Relaxed structures from a DFT study of these cases:
- an In vacancy with added 2 H near the interface of amorphous HfO2 on amorphous In3GaZn2O8
- an In vacancy near the interface of amorphous HfO2 on amorphous In3GaZn2O8

They can include metastable forms and reference structures, such as a clean host or a free molecule. Learned potentials proposed many of the starting structures, and made any amorphous part.

A periodic cell (Ga10H2Hf40In29O160Zn20, charge +3, net moment 2 μB), relaxed in r2SCAN:
261
Lattice="11 0 0 0 11 0 0 0 26.6804" pbc="T T T"
In 1.713 9.233 0.241
O 4.338 5.723 0.343
O 5.053 0.009 0.515
Ga 0.831 4.072 0.738
O 3.456 8.247 0.746
In 9.624 1.821 0.944
O 10.513 5.393 0.935
Zn 5.04 1.884 1.041
O 0.395 7.786 1.147
O 6.974 5.29 1.437
Zn 6.892 7.376 1.41
O 7.399 9.627 1.474
O 8.841 7.328 1.607
In 9.581 9.393 1.785
In 1.884 0.948 1.905
O 0.565 2.602 1.918
In 4.857 9.493 1.942
O 0.668 10.226 1.882
O 1.929 5.033 2.003
Zn 7.178 0.432 2.146
In 3.643 6.501 2.117
In 8.861 5.25 2.319
O 3.549 2.161 2.376
Zn 5.882 4.111 2.449
Ga 0.709 6.435 2.407
O 9.189 0.413 2.498
O 6.363 2.26 2.519
O 9.102 3.189 2.78
O 5.384 7.601 2.789
O 3.118 10.42 2.911
Zn 2.989 3.778 3.257
O 2.09 7.309 3.336
O 4.568 5.003 3.509
O 5.789 10.7 3.531
In 1.509 9.246 3.622
O 10.498 5.874 3.686
Zn 4.255 0.876 3.765
Zn 7.711 2.333 3.934
In 10.951 3.396 3.95
O 10.232 9.082 3.892
O 7.876 5.636 4.231
O 0.63 1.299 4.275
In 9.931 0.113 4.515
In 5.779 6.558 4.65
In 9.249 7.365 4.675
O 1.841 3.84 4.81
O 8.002 0.649 5.017
O 7.287 8.045 5.064
In 6.626 9.931 5.297
O 3.531 1.449 5.432
O 7.011 3.046 5.651
O 9.761 3.64 5.653
O 3.835 6.909 5.693
O 1.834 9.39 5.68
Ga 8.082 4.587 5.769
In 2.597 5.249 6.111
In 1.539 1.288 6.16
O 6.268 5.387 6.336
O 4.706 9.75 6.328
Ga 3.309 8.517 6.381
O 10.66 0.075 6.563
O 10.036 7.918 6.556
Zn 5.366 3.589 6.719
Ga 4.261 0.487 6.815
In 7.589 1.435 6.984
Zn 0.37 9.254 6.965
O 0.943 5.47 7.334
O 7.302 10.379 7.269
O 8.765 5.362 7.425
O 5.52 1.66 7.46
O 3.767 4.276 7.536
In 10.506 3.947 7.662
O 2.726 0.392 7.829
O 0.825 2.278 7.931
Ga 9.306 7.066 7.946
O 9.005 2.379 8.133
Zn 6.81 5.939 8.059
O 2.665 8.171 8.133
O 5.026 7.362 8.533
In 10.321 0.661 8.554
Zn 1.444 6.73 8.638
O 7.695 7.511 8.78
O 0.513 9.732 8.951
O 6.252 4.43 9.145
In 6.992 9.524 9.082
Zn 5.385 1.217 9.431
Zn 2.107 1.935 9.352
O 10.589 7.111 9.376
In 2.708 9.899 9.35
In 4.213 4.379 9.584
O 4.962 7.153 9.741
O 8.964 10.129 9.697
O 4.858 10.31 9.668
O 7.217 1.385 9.787
O 9.991 4.309 9.801
O 3.965 2.377 9.882
In 7.961 3.438 9.85
O 2.605 5.881 10.149
Ga 10.304 8.916 10.193
H 3.111 6.661 10.42
O 10.435 1.2 10.533
O 2.364 0.396 10.75
Ga 9.814 5.946 10.812
O 1.675 3.046 11.106
O 6.576 9.074 11.117
In 8.473 0.651 11.258
O 8.039 5.359 11.287
O 9.226 7.764 11.367
In 10.647 3.047 11.646
In 7.152 7.173 11.633
O 3.353 8.809 11.625
Ga 5.07 10.064 11.61
Zn 0.785 0.358 11.827
O 8.547 2.743 11.82
In 3.571 1.919 11.937
O 4.064 4.175 11.926
H 3.883 8.011 11.866
O 0.137 9.478 11.859
In 2.053 4.843 12.123
O 5.424 0.85 12.208
O 10.939 5.336 12.155
O 5.263 6.854 12.542
In 1.512 8.364 12.945
Zn 8.094 4.224 12.99
O 8.173 10.637 13.014
O 10.833 1.433 13.13
Ga 4.962 5.167 13.201
In 9.3 8.871 13.201
O 2.251 6.479 13.447
O 2.626 0.986 13.553
O 5.145 9.804 13.586
O 6.365 4.133 13.714
O 7.709 7.621 13.836
O 1.188 3.867 13.893
O 10.757 7.627 13.978
Zn 5.822 8.025 14.086
Hf 6.328 0.411 14.242
O 9.304 4.643 14.394
Hf 0.104 5.65 14.415
Zn 3.412 10.414 14.448
Zn 9.765 0.709 14.727
Hf 1.178 1.998 14.71
O 2.351 8.767 14.785
O 4.302 5.286 14.945
O 5.224 1.935 15.041
O 0.466 10.873 15.323
O 8.03 0.43 15.385
Zn 8.297 6.735 15.506
Hf 3.141 6.943 15.474
O 10.425 2.396 15.658
Hf 5.843 3.916 15.727
O 4.911 7.934 15.731
O 1.525 5.809 15.958
O 5.733 10.707 16.075
O 2.459 2.434 16.204
O 10.033 6.006 16.236
O 7.519 2.831 16.312
O 6.962 5.484 16.317
O 3.048 10.802 16.332
Hf 9.286 3.908 16.418
Hf 1.339 9.733 16.714
Hf 4.329 1.26 16.842
O 7.668 7.99 16.956
Hf 5.82 8.96 17.239
Hf 7.813 0.976 17.334
O 4.7 3.417 17.292
O 2.501 7.83 17.327
O 10.807 8.312 17.384
O 0.104 4.114 17.599
O 9.49 10.716 17.64
Hf 0.632 6.438 17.729
Hf 1.983 3.339 17.916
O 8.618 4.671 18.182
O 5.948 1.289 18.261
O 9.221 2.103 18.262
Hf 7.076 6.035 18.32
Hf 9.035 8.835 18.319
O 5.323 7.403 18.433
O 4.491 9.918 18.527
O 7.223 10.057 18.492
O 1.276 10.684 18.481
O 3.359 1.916 18.657
O 2.172 5.175 18.75
O 0.881 2.142 19.122
Hf 10.47 0.574 19.252
O 5.983 4.827 19.311
Hf 5.238 3.018 19.432
Hf 3.601 8.158 19.398
Hf 10.027 3.695 19.452
O 10.658 5.875 19.513
O 8.333 7.212 19.455
O 1.47 7.713 19.738
O 10.005 9.502 19.982
Hf 5.897 10.717 20.048
Hf 2.497 0.684 20.081
O 6.819 2.427 20.479
O 4.509 1.045 20.71
O 9.808 1.956 20.714
O 8.676 4.525 20.718
Hf 1.514 5.78 20.673
O 3.616 6.589 20.669
O 2.706 9.71 20.728
O 5.08 9.054 20.914
O 0.631 0.191 21.007
O 0.465 3.999 21.043
O 4.296 3.698 21.13
Hf 9.269 6.366 21.147
Hf 0.691 9.079 21.198
O 7.341 10.67 21.376
O 2.292 1.937 21.702
O 0.084 6.982 21.886
Hf 7.477 3.469 21.986
Hf 0.309 2.145 22.085
O 8 7.625 22.084
Hf 4.396 5.494 22.224
O 6.408 5.194 22.389
Hf 4.139 2.153 22.646
O 2.252 5.635 22.552
Hf 3.893 9.13 22.597
Hf 8.189 9.535 22.672
O 1.948 8.561 22.822
O 10.202 9.407 22.792
O 4.186 0.03 23.108
O 8.858 5.383 23.083
O 6.18 2.351 23.245
O 8.876 2.617 23.282
O 4.794 7.366 23.282
O 4.024 4.049 23.62
O 0.592 0.67 23.719
O 0.427 3.251 23.814
Hf 7.25 6.583 23.805
Hf 1.338 6.864 23.839
O 7.263 8.641 24.275
O 8.598 10.921 24.272
Hf 9.713 4.205 24.541
O 3.202 1.834 24.552
Hf 7.501 1.712 24.689
Hf 10.495 10.252 24.689
O 6.122 0.181 24.923
O 10.922 5.903 24.921
O 3.725 9.191 24.865
O 5.746 5.788 25.001
O 2.789 6.295 25.069
Hf 4.117 0.116 25.248
O 0.565 8.495 25.241
Hf 1.164 1.899 25.255
O 8.051 3.5 25.515
O 8.392 6.259 25.509
Hf 3.857 4.303 25.593
Hf 4.473 7.369 25.59
Hf 7.268 9.873 26.064
O 10.83 0.575 26.199
O 10.599 3.131 26.202
O 9.279 9.144 26.228
O 5.309 3.132 26.313
O 2.178 3.486 26.302
Zn 6.759 4.688 26.301
Hf 10.022 7.108 26.36
O 2.371 0.293 26.494
O 6.015 8.287 26.57
O 7.898 0.952 26.677

A periodic cell (Ga10H2Hf40In29O160Zn20, charge +1), relaxed in r2SCAN:
261
Lattice="11 0 0 0 11 0 0 0 26.6804" pbc="T T T"
In 1.714 9.232 0.24
O 4.339 5.727 0.333
O 5.058 0.003 0.493
Ga 0.827 4.073 0.735
O 3.46 8.246 0.723
In 9.621 1.823 0.95
O 10.504 5.391 0.923
Zn 5.079 1.868 1.048
O 0.388 7.787 1.133
O 6.99 5.286 1.431
Zn 6.892 7.369 1.401
O 7.394 9.648 1.473
O 8.837 7.33 1.578
In 9.583 9.384 1.787
In 1.885 0.954 1.901
O 0.569 2.602 1.908
In 4.868 9.494 1.927
O 0.671 10.227 1.864
O 1.931 5.043 1.978
In 3.647 6.501 2.111
Zn 7.208 0.425 2.248
In 8.868 5.263 2.343
O 3.561 2.163 2.358
Zn 5.893 4.107 2.441
Ga 0.716 6.442 2.399
O 9.211 0.4 2.486
O 6.394 2.263 2.525
O 9.118 3.197 2.769
O 5.386 7.602 2.757
O 3.121 10.419 2.872
Zn 3.002 3.782 3.248
O 2.096 7.333 3.297
O 4.578 5.009 3.472
O 5.776 10.7 3.525
In 1.508 9.261 3.617
O 10.505 5.901 3.678
Zn 4.243 0.872 3.756
O 10.24 9.081 3.883
Zn 7.722 2.438 3.979
In 10.955 3.394 3.977
O 7.89 5.629 4.249
O 0.623 1.295 4.263
In 9.923 0.108 4.528
In 5.795 6.575 4.634
In 9.264 7.367 4.708
O 1.851 3.872 4.775
O 7.305 8.094 4.918
O 7.996 0.703 4.966
In 6.632 9.948 5.293
O 3.496 1.381 5.414
O 3.842 6.901 5.622
O 7.017 3.107 5.701
O 9.745 3.649 5.652
O 1.841 9.398 5.654
Ga 8.063 4.665 5.874
In 2.646 5.221 6.137
In 1.529 1.221 6.163
O 4.726 9.71 6.319
O 6.316 5.527 6.362
Ga 3.312 8.483 6.364
O 10.678 0.029 6.546
O 9.967 7.938 6.597
Ga 4.247 0.441 6.803
Zn 5.479 3.614 6.926
In 7.599 1.454 6.971
Zn 0.401 9.184 6.989
O 7.41 10.377 7.195
O 0.961 5.478 7.298
O 5.528 1.563 7.435
O 3.801 4.289 7.549
O 8.822 5.36 7.474
In 10.538 3.965 7.653
O 2.723 0.361 7.824
O 0.847 2.272 7.904
Ga 9.171 7.087 7.978
O 2.58 8.163 8.04
O 9.054 2.325 8.123
Zn 6.337 6.142 8.13
In 10.357 0.627 8.546
Zn 1.424 6.701 8.663
O 6.344 4.058 8.79
O 7.573 7.638 8.778
O 0.461 9.723 8.96
In 6.954 9.743 9.072
Zn 2.156 2.007 9.323
In 2.659 9.86 9.336
Zn 5.368 1.347 9.435
O 10.521 7.107 9.376
In 4.355 4.576 9.609
O 7.219 1.169 9.73
O 5.251 6.467 9.683
O 8.953 10.12 9.725
O 4.865 10.325 9.673
In 8.021 3.419 9.76
O 10.055 4.286 9.802
O 3.981 2.529 9.875
O 2.528 5.906 10.158
Ga 10.248 8.877 10.208
H 3.047 6.707 10.398
O 10.489 1.212 10.514
O 2.379 0.462 10.7
Ga 9.757 5.929 10.812
In 6.809 6.995 10.976
O 2.632 8.467 11.032
O 1.681 3.072 11.123
In 8.565 0.689 11.25
O 7.984 5.269 11.171
O 6.546 9.146 11.24
O 9.031 7.701 11.314
In 10.669 3.059 11.645
Ga 4.958 10.174 11.612
Zn 0.813 0.319 11.797
O 8.55 2.743 11.768
In 3.536 2.004 11.92
O 10.981 9.48 11.912
H 7.199 9.598 11.893
O 4.06 4.197 11.994
In 2.063 4.913 12.06
O 3.461 9.112 12.101
O 5.375 0.914 12.219
O 10.904 5.334 12.158
O 5.55 6.771 12.639
O 7.966 10.5 12.818
Zn 8.069 4.262 12.935
In 1.449 8.305 12.912
O 10.817 1.391 13.119
Ga 5.037 5.146 13.22
In 9.232 8.741 13.151
O 2.612 0.993 13.53
O 2.235 6.448 13.496
O 6.378 4 13.729
O 5.188 9.871 13.682
O 1.195 3.853 13.858
O 10.743 7.544 13.952
Zn 5.879 8.043 14.037
Hf 6.324 0.444 14.22
O 7.767 7.869 14.22
O 9.285 4.618 14.379
Hf 0.109 5.602 14.409
Zn 3.363 10.374 14.381
Hf 1.206 2.007 14.677
Zn 9.837 0.698 14.755
O 2.27 8.741 14.8
O 4.349 5.287 14.967
O 5.165 1.913 15.068
O 8.085 0.413 15.269
Hf 3.142 6.928 15.443
O 0.52 10.903 15.36
O 10.445 2.41 15.648
Zn 8.348 6.73 15.585
Hf 5.835 3.888 15.729
O 4.888 7.972 15.702
O 1.545 5.769 15.978
O 2.458 2.398 16.207
O 5.891 10.78 16.18
O 7.506 2.766 16.302
O 6.997 5.422 16.334
O 10.048 5.954 16.256
O 3.115 10.74 16.314
Hf 9.259 3.871 16.403
Hf 1.373 9.705 16.691
Hf 4.347 1.221 16.862
O 7.627 7.908 17.083
Hf 5.81 8.93 17.221
Hf 7.783 0.89 17.265
O 4.707 3.389 17.314
O 2.509 7.802 17.342
O 10.806 8.282 17.384
O 0.093 4.078 17.61
O 9.479 10.666 17.603
Hf 0.636 6.41 17.72
Hf 1.974 3.312 17.905
O 9.201 2.044 18.245
O 8.607 4.626 18.193
O 5.961 1.277 18.307
Hf 7.08 6.014 18.328
Hf 9.033 8.8 18.333
O 5.297 7.381 18.432
O 4.494 9.902 18.526
O 7.233 10.03 18.517
O 1.284 10.657 18.475
O 3.351 1.899 18.665
O 2.17 5.142 18.761
O 0.873 2.112 19.117
Hf 10.461 0.545 19.22
O 5.966 4.824 19.331
Hf 5.235 3.007 19.433
Hf 10.011 3.651 19.436
Hf 3.59 8.139 19.374
O 10.659 5.846 19.517
O 8.342 7.171 19.489
O 1.458 7.693 19.745
O 9.994 9.49 19.986
Hf 5.905 10.713 20.038
Hf 2.489 0.666 20.076
O 6.806 2.433 20.508
O 4.503 1.034 20.714
O 9.801 1.916 20.699
O 8.684 4.493 20.725
Hf 1.506 5.754 20.667
O 3.605 6.583 20.67
O 2.706 9.692 20.725
O 5.087 9.047 20.914
O 0.626 0.17 20.997
O 0.454 3.97 21.043
O 4.274 3.689 21.132
Hf 9.276 6.333 21.15
Hf 0.691 9.063 21.193
O 7.334 10.668 21.388
O 2.283 1.917 21.703
O 0.083 6.964 21.894
Hf 7.47 3.473 21.999
Hf 0.296 2.121 22.073
O 8.016 7.61 22.092
Hf 4.388 5.486 22.215
O 6.399 5.198 22.383
Hf 4.134 2.145 22.636
O 2.245 5.617 22.551
Hf 3.897 9.122 22.58
Hf 8.192 9.524 22.667
O 1.949 8.55 22.817
O 10.207 9.396 22.793
O 4.182 0.022 23.102
O 8.842 5.359 23.085
O 6.173 2.352 23.255
O 8.885 2.599 23.273
O 4.791 7.358 23.277
O 4.025 4.046 23.621
O 0.594 0.657 23.716
O 0.425 3.236 23.805
Hf 7.244 6.584 23.801
Hf 1.336 6.857 23.83
O 7.255 8.643 24.268
O 8.602 10.913 24.26
O 3.201 1.829 24.544
Hf 9.719 4.191 24.534
Hf 7.51 1.702 24.679
Hf 10.494 10.243 24.688
O 6.124 0.18 24.909
O 10.917 5.895 24.911
O 3.727 9.188 24.854
O 5.745 5.783 24.999
O 2.788 6.293 25.061
Hf 4.116 0.111 25.238
Hf 1.163 1.892 25.25
O 0.565 8.489 25.236
O 8.045 3.503 25.491
O 8.384 6.27 25.499
Hf 3.859 4.303 25.592
Hf 4.472 7.369 25.584
Hf 7.266 9.886 26.07
O 10.829 0.573 26.191
O 10.595 3.125 26.196
O 9.275 9.145 26.221
O 5.306 3.136 26.326
O 2.17 3.489 26.286
Zn 6.764 4.686 26.298
Hf 10.015 7.105 26.354
O 2.37 0.292 26.481
O 6.02 8.287 26.562
O 7.909 0.96 26.652

A periodic cell (Ga10H2Hf40In29O160Zn20, charge +4, net moment 1 μB), relaxed in r2SCAN:
261
Lattice="11 0 0 0 11 0 0 0 26.6804" pbc="T T T"
O 4.336 5.712 0.336
In 1.714 9.224 0.25
O 5.061 10.99 0.507
Ga 0.825 4.063 0.742
O 3.462 8.237 0.739
In 9.616 1.81 0.948
O 10.507 5.381 0.93
Zn 5.046 1.866 1.041
O 0.395 7.772 1.141
O 6.972 5.273 1.434
Zn 6.887 7.359 1.411
O 7.397 9.618 1.473
O 8.836 7.315 1.585
In 9.58 9.378 1.788
In 1.88 0.939 1.917
O 0.56 2.59 1.915
In 4.856 9.483 1.949
O 0.667 10.213 1.884
O 1.927 5.024 2.001
In 3.644 6.486 2.116
Zn 7.178 0.409 2.174
In 8.858 5.242 2.321
O 3.551 2.148 2.374
Ga 0.71 6.426 2.408
O 9.189 0.399 2.498
O 6.366 2.241 2.516
Zn 5.886 4.094 2.457
O 9.103 3.18 2.778
O 5.384 7.588 2.787
O 3.119 10.41 2.909
Zn 2.987 3.766 3.254
O 2.093 7.3 3.332
O 4.569 4.989 3.51
O 5.787 10.681 3.542
In 1.511 9.235 3.626
O 10.494 5.869 3.685
Zn 4.257 0.866 3.766
Zn 7.719 2.319 3.928
O 10.23 9.064 3.892
In 10.946 3.384 3.952
O 7.874 5.627 4.23
O 0.632 1.286 4.272
In 9.936 0.095 4.517
In 5.778 6.546 4.653
In 9.251 7.352 4.692
O 1.836 3.828 4.804
O 8.005 0.632 5.015
O 7.286 8.03 5.074
In 6.628 9.915 5.311
O 3.537 1.444 5.435
O 7.009 3.031 5.635
O 9.755 3.636 5.657
O 3.832 6.897 5.692
O 1.838 9.388 5.679
Ga 8.075 4.579 5.77
In 2.589 5.239 6.102
In 1.541 1.279 6.159
O 6.268 5.363 6.336
O 4.71 9.735 6.346
Ga 3.31 8.506 6.383
O 10.665 0.062 6.563
O 10.031 7.914 6.574
Zn 5.348 3.555 6.656
Ga 4.263 0.475 6.815
In 7.596 1.426 6.975
Zn 0.381 9.24 6.975
O 0.953 5.452 7.35
O 7.309 10.372 7.281
O 8.755 5.359 7.434
O 5.528 1.647 7.456
O 3.767 4.234 7.502
In 10.502 3.941 7.664
O 2.733 0.389 7.837
O 0.82 2.268 7.93
Ga 9.286 7.065 7.96
O 8.996 2.374 8.139
Zn 6.799 5.915 8.067
O 2.642 8.177 8.126
In 10.316 0.651 8.549
O 4.884 6.986 8.506
Zn 1.447 6.726 8.641
O 7.67 7.5 8.801
O 0.517 9.733 8.961
In 6.996 9.526 9.1
O 6.257 4.441 9.202
Zn 2.114 1.923 9.339
Zn 5.393 1.212 9.419
O 10.588 7.102 9.38
In 2.715 9.891 9.355
In 4.213 4.359 9.549
O 4.964 7.436 9.646
O 8.971 10.122 9.704
O 4.87 10.305 9.691
O 7.219 1.367 9.809
O 9.988 4.301 9.811
O 3.971 2.365 9.878
In 7.958 3.42 9.864
O 2.66 5.878 10.146
Ga 10.311 8.908 10.192
H 3.171 6.656 10.417
O 10.432 1.198 10.525
O 2.375 0.394 10.753
Ga 9.818 5.94 10.819
O 1.687 3.051 11.1
O 6.635 9.127 11.17
In 8.481 0.631 11.27
O 8.049 5.357 11.313
O 9.23 7.756 11.369
In 10.653 3.047 11.621
In 7.151 7.177 11.605
O 3.36 8.823 11.65
Ga 5.09 10.076 11.626
Zn 0.778 0.347 11.794
O 8.552 2.731 11.835
In 3.575 1.923 11.93
O 4.081 4.157 11.949
H 3.887 8.021 11.883
O 0.136 9.47 11.862
In 2.075 4.842 12.12
O 5.443 0.872 12.233
O 10.958 5.338 12.158
O 5.268 6.86 12.528
In 1.513 8.365 12.94
Zn 8.097 4.217 12.995
O 10.865 1.444 13.108
O 8.267 10.674 13.086
Ga 4.979 5.171 13.2
In 9.302 8.845 13.201
O 2.247 6.48 13.45
O 2.667 0.987 13.566
O 5.169 9.816 13.591
O 6.394 4.191 13.783
O 1.209 3.868 13.909
O 7.713 7.608 13.853
O 10.76 7.615 13.991
Zn 5.831 8.029 14.089
Hf 6.316 0.468 14.238
O 9.35 4.586 14.394
Hf 0.115 5.647 14.401
Zn 3.434 10.395 14.44
Zn 9.743 0.675 14.653
Hf 1.196 1.981 14.676
O 2.344 8.772 14.784
O 4.29 5.31 14.941
O 5.248 1.995 15.078
O 0.437 10.845 15.291
O 7.996 0.594 15.396
Zn 8.274 6.753 15.543
Hf 3.135 6.959 15.469
O 10.441 2.34 15.649
O 4.896 7.963 15.734
Hf 5.813 3.986 15.778
O 1.505 5.838 15.959
O 5.707 10.733 16.05
O 2.452 2.424 16.198
O 9.989 5.982 16.27
O 3.04 10.807 16.319
O 7.52 2.959 16.415
Hf 9.368 3.848 16.368
O 6.869 5.591 16.37
Hf 1.329 9.746 16.692
Hf 4.295 1.286 16.826
O 7.633 8.066 16.953
Hf 5.78 9.041 17.221
O 4.605 3.479 17.314
O 2.489 7.845 17.333
Hf 7.802 1.039 17.354
O 10.786 8.331 17.375
O 0.126 4.118 17.589
O 9.465 10.77 17.648
Hf 0.64 6.466 17.734
Hf 2.031 3.363 17.902
O 5.923 1.328 18.227
O 8.661 4.757 18.168
O 9.225 2.182 18.26
Hf 6.95 6.195 18.322
Hf 9.024 8.877 18.31
O 5.302 7.443 18.443
O 4.464 9.946 18.532
O 7.199 10.104 18.494
O 1.267 10.704 18.465
O 3.354 1.912 18.656
O 2.166 5.203 18.749
O 0.894 2.173 19.116
Hf 10.484 0.588 19.25
O 6.092 4.778 19.254
Hf 5.229 3.004 19.437
O 8.336 7.226 19.428
Hf 3.556 8.191 19.408
Hf 10.129 3.686 19.486
O 10.641 5.86 19.494
O 1.443 7.719 19.729
O 9.996 9.53 19.971
Hf 2.497 0.689 20.084
Hf 5.896 10.727 20.07
O 6.815 2.4 20.47
O 4.504 1.063 20.706
O 9.835 1.958 20.716
O 8.69 4.487 20.675
Hf 1.52 5.796 20.683
O 3.612 6.608 20.663
O 2.692 9.71 20.723
O 5.07 9.069 20.913
O 0.635 0.191 21.004
O 4.299 3.722 21.109
O 0.493 4.003 21.059
Hf 9.255 6.342 21.14
Hf 0.67 9.085 21.209
O 7.337 10.669 21.392
O 2.293 1.939 21.704
O 0.068 6.973 21.865
Hf 7.489 3.457 21.974
Hf 0.316 2.126 22.119
O 7.999 7.612 22.069
Hf 4.396 5.505 22.236
O 6.41 5.187 22.361
O 2.255 5.646 22.55
Hf 3.888 9.129 22.608
Hf 4.14 2.158 22.653
Hf 8.19 9.521 22.675
O 1.942 8.554 22.811
O 10.205 9.398 22.79
O 8.854 5.353 23.048
O 4.174 0.034 23.102
O 6.183 2.349 23.229
O 8.885 2.605 23.272
O 4.801 7.365 23.272
O 4.024 4.05 23.613
O 0.594 0.663 23.722
O 0.432 3.248 23.823
Hf 7.25 6.569 23.798
Hf 1.337 6.864 23.853
O 7.271 8.622 24.27
O 8.602 10.909 24.265
Hf 9.706 4.201 24.547
O 3.207 1.838 24.555
Hf 7.503 1.697 24.68
Hf 10.493 10.242 24.7
O 6.122 0.171 24.91
O 10.922 5.894 24.914
O 3.732 9.185 24.854
O 5.745 5.777 24.989
O 2.79 6.291 25.064
Hf 4.117 0.111 25.25
O 0.57 8.488 25.24
Hf 1.164 1.891 25.27
O 8.039 3.489 25.498
O 8.405 6.224 25.481
Hf 3.852 4.29 25.594
Hf 4.477 7.361 25.595
Hf 7.265 9.868 26.067
O 10.831 0.561 26.202
O 10.589 3.118 26.2
O 9.277 9.132 26.222
O 5.301 3.119 26.311
O 2.17 3.482 26.302
Zn 6.749 4.669 26.301
Hf 10.017 7.097 26.361
O 2.372 0.287 26.493
O 6.025 8.269 26.562
O 7.901 0.942 26.662
